Relaxed structures: amorphous In92Si8 oxide

A learned potential made each cell by melting and quenching, and DFT then relaxed it at 0 K.

A cell of the glass, with its volume free (In36O60Si3), relaxed in r2SCAN+rVV10:
99
Lattice="11.0403 0 0 0 11.0403 0 0 0 11.0403" pbc="T T T"
In 1.953 9.975 0.048
O 6.504 4.337 0.116
In 6.679 1.664 0.218
O 7.001 7.505 0.514
O 4.233 6.53 0.829
O 4.772 2.355 0.981
O 0.074 2.853 0.973
O 2.533 0.763 1.147
Si 9.468 2.919 1.154
In 1.859 6.273 1.155
O 2.081 8.325 1.232
In 6.84 9.548 1.247
O 4.703 9.844 1.197
O 0.199 10.346 1.24
In 4.849 4.517 1.359
O 9.06 4.484 1.463
O 2.729 4.442 1.645
In 10.441 8.528 1.656
O 6.594 0.741 2.182
In 0.537 1.031 2.169
O 0.074 6.672 2.222
O 8.686 9.479 2.173
O 9.353 1.824 2.347
In 4.001 8.187 2.258
In 4.417 0.649 2.377
O 5.55 4.791 3.273
In 9.891 5.363 3.261
O 5.859 8.324 3.311
In 2.388 3.688 3.463
O 8.393 6.736 3.588
In 7.95 1.287 3.814
O 1.192 2.078 3.779
O 3.95 2.223 3.785
O 2.86 7.4 3.815
In 8.142 8.812 4.029
In 6.394 6.466 4.13
O 3.926 10.522 4.182
O 0.672 4.76 4.317
O 9.178 3.744 4.355
O 1.107 10.621 4.446
O 7.267 10.596 4.684
O 10.007 9.19 4.814
O 9.875 0.929 4.887
In 5.181 3.585 4.958
In 2.461 9.099 5.136
Si 10.712 10.629 5.233
In 2.874 1.08 5.301
O 6.931 2.441 5.299
In 10.903 2.83 5.279
O 3.265 4.493 5.279
In 1.975 6.114 5.271
In 5.559 9.622 5.325
O 7.025 8.072 5.7
O 6.358 5.324 5.935
O 1.116 7.773 6.032
In 8.124 4.172 6.075
O 4.115 8.381 6.277
O 1.499 2.146 6.548
O 4.404 2.349 6.578
In 10.246 8.206 6.682
O 9.077 6.35 6.774
O 10.847 10.387 6.84
O 2.617 10.624 6.811
O 9.941 3.533 7.036
In 6.29 1.619 7.284
O 1.479 5.239 7.338
O 5.687 10.673 7.256
In 2.905 3.612 7.382
In 7.013 6.942 7.374
O 7.337 3.451 7.932
O 8.142 0.828 7.965
In 10.488 5.37 7.986
In 1.111 0.404 8.13
In 4.042 9.569 8.059
O 4.127 5.151 8.406
O 0.157 7.325 8.544
O 9.094 8.764 8.478
O 6.049 8.482 8.606
In 7.413 10.093 8.673
In 9.129 2.452 8.789
In 2.422 6.462 8.783
O 0.018 1.789 9.227
In 5.809 4.181 9.156
O 6.91 6.024 9.205
O 5.508 2.038 9.404
O 2.557 2.959 9.362
O 3.449 8.08 9.464
Si 10.384 8.425 9.484
O 2.903 10.929 9.457
O 0.378 9.667 9.619
O 9.76 4.512 9.717
In 0.763 3.543 10.197
In 5.378 7.339 10.247
O 1.405 5.53 10.328
In 3.632 1.607 10.419
O 7.021 10.726 10.586
O 9.843 7.69 10.827
O 8.609 2.359 10.917
In 8.231 5.809 10.955
